Relaxed surfaces of ZrPd2Cu (I4/mmm)

Miller indices refer to the conventional cell with roughly a = 4.0 Å, c = 7.9 Å. A slab's termination, or an adsorbate's site, needn't be the most stable one. Unless it was free, the lattice is the bulk crystal's, which may come from another functional.

A (112) slab (7 Cu, 14 Pd and 7 Zr atoms), relaxed in r2SCAN:
28
Lattice="4.8254 0 0 0 5.6217 0 0 0 28.7083" pbc="T T F"
Pd 2.556 1.451 7.531
Cu 0.109 2.811 7.519
Pd 2.556 4.171 7.531
Zr 0.097 0 7.563
Cu 3.179 0 9.74
Pd 0.77 1.399 9.798
Zr 3.204 2.811 9.753
Pd 0.77 4.223 9.798
Zr 1.559 0 12.08
Pd 3.968 1.407 12.071
Cu 1.564 2.811 12.068
Pd 3.968 4.215 12.071
Cu 4.739 0 14.354
Pd 2.326 1.407 14.354
Zr 4.739 2.811 14.354
Pd 2.326 4.215 14.354
Zr 3.093 0 16.628
Pd 0.684 1.407 16.637
Cu 3.088 2.811 16.641
Pd 0.684 4.215 16.637
Pd 3.882 1.399 18.91
Pd 3.882 4.223 18.91
Cu 1.473 0 18.968
Zr 1.448 2.811 18.955
Zr 4.555 0 21.145
Pd 2.096 1.451 21.177
Cu 4.543 2.811 21.189
Pd 2.096 4.171 21.177

A (001) slab (4 Cu, 8 Pd and 4 Zr atoms), relaxed in r2SCAN with the first 8 atoms held:
16
Lattice="3.9751 0 0 0 3.9751 0 0 0 28.7276" pbc="T T F"
Pd 1.988 0 11.422
Pd 0 1.988 11.422
Zr 0 0 13.383
Cu 1.988 1.988 13.383
Pd 1.988 0 15.344
Pd 0 1.988 15.344
Cu 0 0 17.305
Zr 1.988 1.988 17.305
Pd 1.988 0 7.638
Pd 0 1.988 7.638
Cu 0 0 9.397
Zr 1.988 1.988 9.446
Pd 1.988 0 19.285
Pd 0 1.988 19.285
Cu 1.988 1.988 21.081
Zr 0 0 21.253

A (110) slab (12 Cu, 24 Pd and 12 Zr atoms), relaxed in r2SCAN:
48
Lattice="5.6217 0 0 0 7.8443 0 0 0 31.8651" pbc="T T F"
Pd 1.405 1.961 7.703
Pd 4.216 1.961 7.703
Cu 2.811 0.019 8.903
Cu 0 3.903 8.903
Zr 0 0.002 8.991
Zr 2.811 3.92 8.991
Pd 1.405 5.883 10.19
Pd 4.216 5.883 10.19
Pd 1.405 1.961 10.4
Pd 4.216 1.961 10.4
Cu 2.811 3.945 11.723
Zr 0 3.962 11.7
Cu 0 7.821 11.723
Zr 2.811 7.804 11.7
Pd 1.405 1.961 13.142
Pd 4.216 1.961 13.142
Pd 1.405 5.883 13.111
Pd 4.216 5.883 13.111
Zr 0 0.004 14.532
Cu 2.811 0.003 14.517
Cu 0 3.92 14.517
Zr 2.811 3.918 14.532
Pd 1.405 1.961 15.941
Pd 4.216 1.961 15.941
Pd 1.405 5.883 15.924
Pd 4.216 5.883 15.924
Zr 0 3.926 17.333
Cu 2.811 3.925 17.348
Cu 0 7.842 17.348
Zr 2.811 7.84 17.333
Pd 1.405 5.883 18.723
Pd 4.216 5.883 18.723
Pd 1.405 1.961 18.754
Pd 4.216 1.961 18.754
Cu 2.811 0.023 20.142
Cu 0 3.899 20.142
Zr 0 0.04 20.165
Zr 2.811 3.882 20.165
Pd 1.405 5.883 21.465
Pd 4.216 5.883 21.465
Pd 1.405 1.961 21.675
Pd 4.216 1.961 21.675
Zr 0 3.924 22.874
Zr 2.811 7.842 22.874
Cu 2.811 3.941 22.962
Cu 0 7.825 22.962
Pd 1.405 5.883 24.162
Pd 4.216 5.883 24.162

A (111) slab (16 Cu, 32 Pd and 16 Zr atoms), relaxed in r2SCAN:
64
Lattice="5.6217 0 0 0 16.6654 0 0 0 25.5844" pbc="T T F"
Pd 1.402 2.257 7.677
Pd 4.22 2.257 7.677
Cu 2.811 0.039 8.192
Cu 0 8.291 8.248
Zr 2.811 8.294 8.286
Zr 0 16.648 8.281
Pd 1.368 6.086 8.834
Pd 4.254 6.086 8.834
Pd 1.459 14.43 8.869
Pd 4.163 14.43 8.869
Cu 0 3.774 9.364
Zr 2.811 3.718 9.508
Zr 0 12.095 9.494
Cu 2.811 12.112 9.483
Pd 1.408 9.768 10.006
Pd 4.213 9.768 10.006
Pd 1.403 1.346 10.235
Pd 4.218 1.346 10.235
Zr 0 7.42 10.77
Cu 2.811 7.352 10.794
Cu 0 15.687 10.839
Zr 2.811 15.7 10.832
Pd 1.398 5.048 11.469
Pd 4.223 5.048 11.469
Pd 1.39 13.383 11.495
Pd 4.232 13.383 11.495
Cu 2.811 2.746 12.142
Zr 0 2.76 12.119
Cu 0 11.055 12.073
Zr 2.811 11.072 12.05
Pd 1.408 8.768 12.734
Pd 4.214 8.768 12.734
Pd 1.403 0.413 12.85
Pd 4.219 0.413 12.85
Cu 0 6.434 13.442
Zr 2.811 6.42 13.465
Zr 0 14.774 13.534
Cu 2.811 14.791 13.512
Pd 1.413 4.132 14.116
Pd 4.209 4.132 14.116
Pd 1.421 12.463 14.089
Pd 4.201 12.463 14.089
Cu 2.811 10.159 14.745
Cu 0 1.829 14.791
Zr 2.811 1.76 14.814
Zr 0 10.146 14.752
Pd 1.407 7.835 15.349
Pd 4.214 7.835 15.349
Pd 1.402 16.078 15.578
Pd 4.219 16.078 15.578
Zr 0 5.463 16.076
Cu 0 13.734 16.102
Zr 2.811 13.751 16.09
Cu 2.811 5.406 16.22
Pd 1.352 11.416 16.716
Pd 4.27 11.416 16.716
Pd 1.443 3.094 16.75
Pd 4.179 3.094 16.75
Zr 0 0.887 17.298
Cu 2.811 0.889 17.337
Zr 2.811 9.198 17.304
Cu 0 9.142 17.392
Pd 1.409 6.924 17.907
Pd 4.213 6.924 17.907
